Relaxed surfaces of HfY17MnGa5O36 (Cm)

Miller indices refer to the conventional cell with roughly a = 15.5 Å, b = 8.8 Å, c = 12.3 Å, beta = 109.8°. A slab's termination, or an adsorbate's site, needn't be the most stable one. Unless it was free, the lattice is the bulk crystal's, which may come from another functional.

A (11-1) slab (10 Ga, 2 Hf, 2 Mn, 72 O and 34 Y atoms, net moment 10 μB), relaxed in r2SCAN with the first 48 atoms held:
120
Lattice="8.9079 0 0 0.9589 12.8415 0 0 0 28.5846" pbc="T T F"
O 9.406 11.468 11.732
O 2.801 2.801 11.865
O 6.111 7.114 11.855
O 1.396 0.435 11.993
O 4.713 4.766 12.115
O 7.997 9.1 12.079
Y 0.651 2.581 12.218
Y 7.245 11.183 12.237
Y 3.962 6.862 12.29
O 7.336 2.99 12.82
O 1.682 7.268 12.799
O 5.009 11.541 12.827
Ga 6.371 1.442 12.963
Ga 0.776 5.683 12.997
Ga 4.04 9.993 12.967
O 2.272 10.139 13.549
O 4.608 1.544 13.554
O 7.908 5.823 13.585
Y 3.756 3.644 13.736
Y 7.076 7.929 13.724
Y 1.424 12.208 13.694
O 6.969 0.025 14.033
O 1.307 4.228 14.043
O 4.62 8.57 14.029
O 3.423 5.96 14.541
O 0.241 1.724 14.588
O 6.842 10.326 14.582
Y 7.848 3.896 14.915
Y 2.296 8.142 14.916
Y 5.556 12.481 14.9
O 8.987 8.482 15.042
O 3.308 12.743 15.01
O 5.589 3.962 15.151
Ga 1.782 1.56 15.645
Mn 5.102 5.895 15.638
Ga 8.368 10.126 15.648
O 6.454 7.297 15.812
O 9.615 11.47 15.784
O 3.09 2.834 15.854
Y 7.683 0.665 16.358
Y 2.096 4.919 16.353
Y 5.393 9.222 16.376
O 5.414 0.957 16.512
O 8.752 5.073 16.525
O 3.149 9.39 16.525
O 7.244 2.786 16.817
O 1.753 7.041 16.782
O 5.032 11.379 16.754
O 7.462 2.701 7.811
O 2.118 7.19 7.903
O 5.45 11.525 7.968
O 7.774 9.424 8.132
Y 3.198 0.403 8.182
Y 6.559 4.609 8.161
O 4.513 5.156 8.154
Y 0.945 9 8.179
O 1.09 0.577 8.271
Mn 0.434 2.5 8.483
Ga 3.768 6.761 8.651
Ga 7.093 11.033 8.693
O 4.956 8.12 8.937
O 1.759 3.833 8.994
O 8.39 12.27 9.092
O 7.578 5.978 9.447
Y 6.575 1.5 9.497
O 4.237 1.685 9.478
Y 0.979 5.81 9.538
O 1.896 10.384 9.481
Y 4.244 10.118 9.557
O 6.06 3.654 9.999
O 9.337 7.997 9.963
O 3.621 12.249 10.009
Y 3.762 3.905 10.086
Y 7.06 8.171 10.075
Hf 1.468 12.516 10.103
O 3.067 6.131 10.341
O 6.315 10.385 10.337
O 8.625 1.629 10.374
O 5.929 0.5 11.436
O 9.253 4.776 11.439
O 3.623 9.08 11.419
Y 3.593 0.715 11.576
Y 6.871 4.983 11.569
Y 1.24 9.279 11.573
Hf 5.137 2.986 17.004
Y 8.392 7.244 17.003
Y 2.761 11.513 16.984
O 0.976 0.931 17.19
O 4.262 4.959 17.235
O 7.61 9.52 17.215
O 1.547 3.879 18.312
O 4.845 8.138 18.296
O 8.113 12.452 18.28
O 4.082 1.935 18.527
Y 8.174 4.009 18.522
Y 2.529 8.281 18.535
Y 5.808 12.561 18.52
O 1.74 10.436 18.637
O 7.362 6.121 18.655
O 5.913 3.841 19.012
Y 5.13 6.052 18.987
Y 1.842 1.809 19.059
Y 8.422 10.358 19.09
O 9.201 8.208 19.217
O 3.604 12.516 19.203
O 8.611 1.953 19.669
O 3.018 6.221 19.667
O 6.264 10.501 19.66
Ga 7.61 0.461 19.964
Ga 2.009 4.735 19.979
Ga 5.285 8.99 19.989
O 5.85 0.756 20.449
Y 4.879 2.627 20.385
Y 2.546 11.184 20.445
O 9.174 5.023 20.5
Y 8.153 6.885 20.466
O 3.54 9.312 20.477
O 2.831 3.223 20.71
O 6.085 7.488 20.728
O 9.383 11.815 20.72

A (010) slab (15 Ga, 3 Hf, 3 Mn, 108 O and 51 Y atoms, net moment 11 μB), relaxed in r2SCAN with the first 96 atoms held:
180
Lattice="12.2557 0 0 5.2001 14.5765 0 0 0 30.1124" pbc="T T F"
O 1.992 2.542 12.035
O 5.516 7.203 12.049
O 11.918 7.417 12.017
O 12.875 11.031 11.967
O 15.205 12.243 12.001
O 9.597 12.265 12.03
O 12.165 13.538 11.995
O 5.349 1.218 12.063
O 7.888 2.412 12.052
O 4.489 3.828 12.066
O 2.933 6.09 12.068
O 14.368 8.718 12.072
Y 8.764 4.583 12.35
Y 9.691 8.024 12.349
Y 6.387 9.406 12.342
Y 7.276 12.884 12.325
Y 16.289 14.289 12.319
Y 12.026 3.204 12.371
Y 14.626 10.492 13.329
Y 11.364 11.871 13.35
Y 7.091 0.736 13.351
Y 3.787 2.118 13.358
Y 4.676 5.595 13.375
Y 13.689 7.001 13.381
O 11.768 1.43 13.628
O 7.949 8.506 13.637
O 10.488 9.701 13.648
O 7.089 11.117 13.634
O 5.533 13.378 13.632
O 9.318 0.128 13.683
O 10.275 3.743 13.733
O 6.997 4.977 13.67
O 12.605 4.955 13.699
O 9.565 6.249 13.704
O 4.592 9.83 13.664
O 8.116 14.492 13.651
Y 1.014 0.485 15.056
O 5.227 0.862 15.056
Y 10.075 1.911 15.056
O 7.689 2.223 15.056
O 2.305 2.378 15.056
O 4.828 3.719 15.056
Ga 6.695 3.762 15.056
Mn 1.713 4.241 15.056
Hf 10.928 5.297 15.056
O 2.87 5.881 15.056
Y 7.74 6.789 15.056
O 5.369 7.117 15.056
O 12.066 7.379 15.056
Ga 4.296 8.608 15.056
O 14.683 8.625 15.056
Ga 11.58 9.152 15.056
Y 8.571 10.212 15.056
O 12.75 10.617 15.056
Y 5.377 11.641 15.056
O 15.253 11.941 15.056
O 9.827 12.262 15.056
O 12.385 13.412 15.056
Ga 14.257 13.475 15.056
Ga 9.227 14.001 15.056
O 9.318 0.128 16.429
O 10.275 3.743 16.38
O 6.997 4.977 16.442
O 12.605 4.955 16.413
O 9.565 6.249 16.408
O 4.592 9.83 16.448
O 11.768 1.43 16.485
O 7.949 8.506 16.475
O 10.488 9.701 16.464
O 7.089 11.117 16.479
O 5.533 13.378 16.481
O 8.116 14.492 16.461
Y 4.676 5.595 16.738
Y 13.689 7.001 16.731
Y 7.091 0.736 16.762
Y 3.787 2.118 16.754
Y 14.626 10.492 16.783
Y 11.364 11.871 16.762
Y 12.026 3.204 17.742
Y 8.764 4.583 17.763
Y 9.691 8.024 17.763
Y 6.387 9.406 17.771
Y 7.276 12.884 17.787
Y 16.289 14.289 17.794
O 5.349 1.218 18.05
O 4.489 3.828 18.046
O 2.933 6.09 18.044
O 14.368 8.718 18.04
O 7.888 2.412 18.061
O 1.992 2.542 18.077
O 5.516 7.203 18.064
O 11.918 7.417 18.096
O 12.875 11.031 18.145
O 15.205 12.243 18.112
O 9.597 12.265 18.083
O 12.165 13.538 18.117
O 10.542 3.986 7.93
O 8.296 9.42 8.124
O 6.169 14.551 8.373
O 5.325 11.451 8.647
Y 8.882 4.473 9.013
Y 9.548 8.063 9.017
Y 6.426 9.405 9.008
Y 12.038 3.171 9.065
Y 7.197 12.709 9.075
O 2.026 2.757 9.228
O 14.963 12.255 9.193
Y 16.531 13.805 9.186
O 7.732 2.524 9.331
O 5.383 7.351 9.264
O 11.797 7.58 9.261
O 9.315 12.28 9.254
O 12.107 13.006 9.497
O 14.683 9.443 9.571
Mn 16.004 10.784 9.596
Ga 1.618 1.027 9.881
O 9.51 0.093 10.536
O 12.068 1.422 10.466
Ga 8.954 1.834 10.546
Ga 11.63 6.284 10.547
Ga 6.561 6.715 10.54
Y 10.401 13.773 10.537
O 8.078 14.398 10.462
O 12.639 4.722 10.566
Y 12.713 9.199 10.631
O 10.297 9.513 10.63
Ga 9.254 11.014 10.568
O 10.118 3.298 10.73
O 7.128 4.959 10.666
O 9.771 6.058 10.668
Y 3.678 7.902 10.717
O 7.806 8.12 10.672
O 4.867 9.699 10.679
O 7.391 10.937 10.73
Hf 13.584 12.723 10.74
O 5.553 13.294 10.798
Y 6.151 2.942 10.874
Y 2.591 4.138 10.872
Y 6.151 2.942 19.238
Y 2.591 4.138 19.24
O 5.553 13.294 19.314
O 10.118 3.298 19.382
O 7.128 4.959 19.447
O 9.771 6.058 19.444
Y 3.678 7.902 19.396
O 7.806 8.12 19.441
O 4.867 9.699 19.434
O 7.391 10.937 19.382
Hf 13.584 12.723 19.372
O 12.639 4.722 19.546
Y 12.713 9.199 19.481
O 10.297 9.513 19.482
Ga 9.254 11.014 19.544
O 9.51 0.093 19.576
O 12.068 1.422 19.647
Ga 8.954 1.834 19.566
Ga 11.63 6.284 19.566
Ga 6.561 6.715 19.573
Y 10.401 13.773 19.576
O 8.078 14.398 19.65
Ga 1.618 1.027 20.231
O 14.683 9.443 20.542
Mn 16.004 10.784 20.516
O 12.107 13.006 20.616
O 7.732 2.524 20.782
O 5.383 7.351 20.849
O 2.026 2.757 20.884
O 11.797 7.58 20.852
O 9.315 12.28 20.859
O 14.963 12.255 20.919
Y 16.531 13.805 20.926
Y 12.038 3.171 21.047
Y 7.197 12.709 21.037
Y 8.882 4.473 21.099
Y 9.548 8.063 21.095
Y 6.426 9.405 21.104
O 5.325 11.451 21.465
O 6.169 14.551 21.74
O 8.296 9.42 21.988
O 10.542 3.986 22.183

A (31-1) slab (15 Ga, 3 Hf, 3 Mn, 108 O and 51 Y atoms, net moment 15 μB), relaxed in r2SCAN with the first 72 atoms held:
180
Lattice="12.8772 0 0 6.1655 13.7868 0 0 0 29.0169" pbc="T T F"
O 11.213 1.225 12.12
O 1.753 2.707 12.064
O 7.776 7.373 12.09
O 11.369 10.616 12.12
O 4.762 6.021 12.179
O 14.36 11.821 12.258
O 14.2 7.896 12.388
O 7.582 12.538 12.449
O 4.779 1.976 12.486
O 10.943 6.351 12.552
O 17.238 11.103 12.62
O 7.902 3.178 12.718
Mn 8.737 9.023 12.839
Y 15.338 9.761 12.783
Ga 11.89 4.774 12.917
Y 12.076 8.287 12.899
Y 8.788 5.555 13.005
Y 5.568 4.081 13.095
Y 15.502 6.22 13.096
Hf 5.859 7.607 13.112
O 7.208 0.576 13.548
O 3.835 8.166 13.539
O 6.846 9.526 13.456
O 10.479 3.744 13.581
O 13.538 4.991 13.698
O 10.027 12.828 13.662
O 13.317 1.012 13.883
O 6.703 5.803 13.902
O 16.297 13.282 14.002
O 3.568 4.251 14.09
O 10.236 8.88 14.087
O 13.285 10.114 14.218
Ga 7.854 2.159 14.292
Y 1.579 2.888 14.297
Y 11.227 1.453 14.373
Ga 17.268 11.737 14.371
Y 4.998 0.762 14.55
Y 14.169 12.467 14.499
Y 10.912 10.981 14.608
Y 7.959 13.142 14.586
O 6.243 2.811 14.965
O 2.887 1.298 15.093
O 9.168 5.96 15.123
O 12.569 7.48 15.091
O 15.899 10.685 15.098
O 5.796 7.903 15.234
O 6.006 11.9 15.213
O 12.149 12.646 15.4
O 9.222 1.98 15.506
O 15.496 6.45 15.485
O 12.364 3.294 15.574
O 8.873 11.144 15.591
Y 6.947 9.816 15.708
Y 16.591 8.376 15.818
Ga 13.199 9.085 15.78
Ga 3.554 4.875 15.85
Y 13.304 5.556 15.989
Y 10.339 7.686 16.039
Y 10.079 4.111 16.058
Y 7.137 6.278 16.078
O 11.463 0.587 16.531
O 11.606 9.709 16.505
O 2.179 3.831 16.561
O 8.189 8.227 16.561
O 14.615 13.023 16.619
O 5.17 5.036 16.698
O 5.011 1.111 16.828
O 11.269 5.753 16.89
O 14.632 8.977 16.927
O 7.919 13.353 16.992
O 8.048 4.318 17.06
O 4.878 10.18 17.159
O 10.797 0.209 7.771
O 4.418 0.85 7.863
O 13.961 12.836 7.862
O 7.034 4.01 8.004
O 7.38 12.975 8.077
Mn 11.669 1.868 8.356
O 16.932 10.32 8.389
Y 2.387 0.994 8.572
Y 5.547 2.683 8.562
Y 18.022 12.246 8.601
Ga 8.201 11.509 8.737
Y 11.922 13.058 8.678
Y 14.814 10.994 8.773
Hf 8.964 0.523 8.87
O 9.964 11.66 9.032
O 13.452 2.148 9.075
O 9.937 2.354 9.09
O 6.901 1.153 9.184
O 3.482 7.349 9.199
O 6.898 10.382 9.152
O 12.953 5.841 9.293
O 9.624 7.895 9.408
O 6.49 6.352 9.548
Ga 7.438 4.753 9.613
O 12.713 10.943 9.604
O 15.893 12.562 9.636
O 3.441 3.106 9.651
Ga 4.109 8.996 9.705
Y 7.527 8.163 9.987
Y 10.721 9.668 10.029
Y 4.439 5.612 10.112
Y 13.838 4.05 10.207
Y 10.968 6.221 10.172
Y 14.243 7.435 10.198
O 15.305 9.547 10.455
O 6.05 3.708 10.604
O 9.018 4.912 10.599
O 12.085 8.108 10.644
O 18.422 12.765 10.647
O 2.729 0.495 10.657
O 8.812 0.864 10.913
O 15.203 5.59 10.957
O 5.489 8.813 10.971
O 11.826 13.19 10.964
O 11.856 4.114 11.15
O 8.748 10.179 11.161
Ga 3.359 2.175 11.329
Y 9.923 2.843 11.297
Ga 12.768 11.616 11.398
Y 6.761 1.37 11.485
Y 9.654 12.353 11.649
Y 0.488 0.676 11.714
Y 6.365 10.862 11.686
Y 16.356 13.069 11.753
Mn 12.473 2.202 17.249
Y 6.141 2.968 17.285
Y 2.886 1.563 17.443
Ga 8.899 11.8 17.372
Y 5.741 12.523 17.523
Hf 9.509 0.861 17.597
Y 12.477 13.184 17.582
Y 15.387 11.048 17.698
O 10.584 2.73 17.818
O 7.514 1.361 17.947
O 4.294 7.536 17.901
O 7.441 10.785 17.904
O 13.753 6.016 18.036
O 10.516 11.99 18.159
O 10.265 7.955 18.332
O 16.511 12.895 18.389
O 0.974 2.077 18.576
O 7.136 6.473 18.563
O 13.419 11.268 18.581
O 4.059 3.341 18.694
Y 8.202 8.497 18.756
Ga 4.803 9.141 18.767
Ga 8.121 4.895 18.872
Y 4.938 5.573 18.944
Y 11.687 6.29 19.034
Y 14.859 7.721 18.99
Y 11.5 9.8 18.989
Y 14.562 4.23 19.347
O 16.023 9.686 19.341
O 6.725 3.789 19.387
O 3.332 0.702 19.458
O 12.8 8.13 19.562
O 9.44 1.304 19.705
O 9.717 4.947 19.7
O 5.993 12.707 19.699
O 3.042 5.937 19.828
O 12.394 13.524 19.815
O 6.261 9.156 19.854
O 9.231 10.215 19.88
Y 10.947 3.061 20.008
O 12.516 4.488 20.006
Y 7.185 1.631 20.22
Ga 3.941 2.301 20.348
Y 7.303 11.087 20.357
Ga 13.389 11.958 20.391
Y 10.313 12.596 20.386
Y 1.156 0.87 20.53
Y 16.778 13.398 20.52
O 11.863 11.069 20.84
O 11.907 1.332 21.023
O 2.274 2.768 20.961
O 14.886 12.583 21.123
O 5.413 2.013 21.288
O 8.316 12.759 21.274

A (001) slab (5 Ga, 1 Hf, 1 Mn, 36 O and 17 Y atoms, net moment 5 μB), relaxed in r2SCAN with the first 26 atoms held:
60
Lattice="8.8253 0 0 -4.4127 7.7382 0 0 0 26.848" pbc="T T F"
O 3.089 4.878 11.441
O 5.736 4.878 11.441
Hf 4.413 3.195 11.534
O 0 5.31 11.463
O 1.373 0.866 11.754
O 7.452 0.866 11.754
O 4.413 0.852 11.907
Ga 0 2.113 11.922
Y 4.413 6.671 11.869
O 3.055 2.954 13.229
O 5.77 2.954 13.229
Y -1.727 4.797 13.272
Y 1.727 4.797 13.272
O 0 3.223 13.375
Y 2.738 0.663 13.562
Y 6.088 0.663 13.562
O -2.984 6.555 13.625
O 2.984 6.555 13.625
O 0 6.537 13.953
Mn 4.413 3.168 14.753
O 1.425 1.016 15.281
O 7.401 1.016 15.281
O 4.413 1.235 15.291
Y 4.413 6.941 15.357
O -1.392 4.675 15.587
O 1.392 4.675 15.587
O 3.014 1.108 7.681
O 5.812 1.108 7.681
Y 0 7.152 7.877
O 3.034 4.815 7.968
O 5.792 4.815 7.968
Y 4.413 2.795 8.079
O 0 5.019 8.301
Ga 4.413 5.872 8.299
O 4.413 7.386 9.243
Y 1.809 1.046 9.496
Y 7.016 1.046 9.496
Y -1.636 4.581 9.675
Y 1.636 4.581 9.675
O -1.411 6.966 9.725
O 1.411 6.966 9.725
O 3.087 2.763 9.92
O 5.739 2.763 9.92
O 0 2.708 10.078
Ga 0 7.058 10.94
Ga 0 5.93 15.743
Y 0 2.735 15.908
O 4.413 4.774 15.929
Y 2.807 0.961 17.015
Y 6.018 0.961 17.015
O 0 7.036 17.17
Y 2.797 4.305 17.446
Y 6.028 4.305 17.446
O 1.518 2.633 17.542
O 7.307 2.633 17.542
O -2.943 6.903 17.48
O 2.943 6.903 17.48
O 4.413 2.589 17.566
Ga 4.413 6.661 18.461
O 4.413 4.984 19.017
